Relaxed structures: ZnO/Mg0.375Zn0.625O on Mg0.375Zn0.625O(10−10)

Each layer is strained to the substrate's lattice, and an alloy is one quasirandom cell.

Bulk ZnO, strained in its (10-10) plane (ZnO), relaxed in r2SCAN+rVV10:
{"group": "Cmc2_1", "cell": {"a": 3.231, "b": 5.592, "c": 5.208}, "sites": [["O", "4a", 0, 0.3332, 0.8728], ["Zn", "4a", 0, 0.3333, 0.2522]]}

Bulk Mg0.375Zn0.625O, strained in its (10-10) plane (6 Mg, 16 O and 10 Zn atoms), relaxed in r2SCAN+rVV10:
32
Lattice="10.416 0 0 0 6.462 0 0 -3.231 5.6009" pbc="T T T"
O 0.636 1.601 0.937
Zn 3.905 1.592 0.928
O 5.892 1.608 0.928
Mg 9.077 1.625 0.933
Mg 9.084 4.838 0.932
O 0.642 4.853 0.939
Zn 3.902 4.862 0.942
O 5.887 4.854 0.927
Zn 1.291 3.225 1.848
Mg 1.279 -0.001 1.863
O 3.248 -0.001 1.879
Zn 6.517 -0.006 1.891
O 8.503 0 1.865
O 3.275 3.224 1.855
Zn 6.503 3.237 1.867
O 8.487 3.231 1.868
O 0.683 0 3.732
Mg 3.881 -0.004 3.731
O 5.849 0.013 3.738
Zn 9.105 0.015 3.75
O 0.649 3.224 3.726
Zn 3.894 3.235 3.729
O 5.882 3.226 3.733
Mg 9.088 3.23 3.728
Zn 6.505 -1.602 4.645
Zn 1.287 -1.628 4.679
O 3.271 -1.614 4.664
O 8.487 -1.62 4.667
Zn 1.299 1.621 4.684
O 3.286 1.611 4.667
Mg 6.489 1.614 4.665
O 8.458 1.631 4.675

A superlattice of the two layers (12 Mg, 64 O and 52 Zn atoms), relaxed in r2SCAN:
128
Lattice="10.416 0 0 0 6.462 0 0 0 22.3861" pbc="T T T"
O 0.661 1.613 0.924
Zn 3.894 1.609 0.92
O 5.873 1.616 0.924
Zn 9.097 1.622 0.921
O 0.664 4.846 0.922
Zn 3.897 4.848 0.927
O 5.875 4.845 0.92
Zn 9.101 4.845 0.912
O 8.476 0 1.853
Zn 1.291 3.229 1.859
O 3.267 3.227 1.856
Zn 6.495 3.233 1.864
O 8.474 3.235 1.858
Zn 1.289 6.461 1.863
O 3.265 6.461 1.86
Zn 6.497 6.458 1.86
O 0.665 3.229 3.726
Zn 3.895 3.228 3.723
O 5.87 3.229 3.729
Zn 9.104 3.231 3.723
O 0.663 6.46 3.729
Zn 3.896 6.46 3.725
O 5.872 6.461 3.727
Zn 9.103 6.461 3.72
Zn 1.291 1.614 4.663
O 3.267 1.614 4.659
Zn 6.5 1.613 4.661
O 8.477 1.614 4.655
Zn 1.292 4.844 4.663
O 3.268 4.844 4.658
Zn 6.5 4.845 4.661
O 8.476 4.846 4.655
O 0.665 1.613 6.53
Zn 3.895 1.614 6.525
O 5.871 1.613 6.526
Zn 9.105 1.614 6.521
O 0.665 4.844 6.53
Zn 3.895 4.844 6.525
O 5.871 4.844 6.526
Zn 9.105 4.845 6.521
Zn 1.292 3.228 7.465
O 3.268 3.229 7.462
Zn 6.499 3.229 7.459
O 8.475 3.23 7.452
Zn 1.292 6.459 7.466
O 3.267 6.46 7.458
Zn 6.5 6.46 7.458
O 8.476 6.46 7.453
O 0.661 3.229 9.331
Zn 3.894 3.229 9.329
O 5.87 3.229 9.325
Zn 9.098 3.23 9.317
O 0.665 6.459 9.334
Zn 3.893 6.46 9.325
O 5.869 6.461 9.322
Zn 9.1 6.46 9.319
Zn 1.287 1.617 10.274
O 3.266 1.613 10.265
Zn 6.503 1.613 10.253
O 8.48 1.614 10.262
Zn 1.287 4.84 10.275
O 3.265 4.846 10.263
Zn 6.503 4.846 10.25
O 8.481 4.846 10.265
O 0.636 1.602 12.134
Zn 3.901 1.601 12.129
O 5.885 1.611 12.127
Mg 9.084 1.624 12.121
Mg 9.086 4.84 12.124
O 0.637 4.856 12.136
Zn 3.897 4.859 12.128
O 5.881 4.852 12.123
Mg 1.284 -0.001 13.046
O 8.499 0.002 13.046
Zn 1.285 3.228 13.043
O 3.269 3.23 13.053
Zn 6.508 3.236 13.059
O 8.49 3.231 13.053
O 3.248 6.46 13.071
Zn 6.516 6.458 13.077
O 0.678 0.003 14.91
O 5.85 0.015 14.928
Zn 9.1 0.018 14.932
O 0.642 3.228 14.918
Zn 3.893 3.236 14.924
O 5.882 3.224 14.927
Mg 9.088 3.232 14.912
Mg 3.886 6.454 14.917
O 3.283 1.604 15.847
Mg 6.494 1.612 15.85
Zn 6.504 4.86 15.836
Zn 1.295 1.62 15.864
O 8.459 1.637 15.862
Zn 1.283 4.84 15.863
O 8.488 4.843 15.853
O 3.268 4.853 15.851
O 0.639 1.628 17.721
Zn 3.9 1.631 17.722
O 5.887 1.62 17.709
Mg 9.086 1.606 17.716
O 0.632 4.834 17.722
Zn 3.901 4.829 17.716
O 5.888 4.845 17.72
Mg 9.077 4.864 17.718
Mg 1.283 3.232 18.636
O 8.502 3.234 18.638
Zn 1.286 6.46 18.629
O 3.27 6.46 18.643
Zn 6.505 0.009 18.661
O 8.49 0.005 18.659
O 3.247 3.231 18.661
Zn 6.516 3.224 18.671
Zn 3.896 0.003 20.515
Mg 9.096 0.004 20.518
O 0.683 3.233 20.501
Mg 3.888 3.223 20.505
O 5.851 3.247 20.522
Zn 9.11 3.247 20.524
O 0.646 6.46 20.504
O 5.884 6.452 20.528
Zn 1.291 1.605 21.445
O 3.272 1.622 21.437
Zn 6.498 1.631 21.435
O 8.48 1.617 21.437
O 3.286 4.834 21.438
Zn 1.301 4.856 21.446
O 8.456 4.863 21.437
Mg 6.494 4.839 21.454
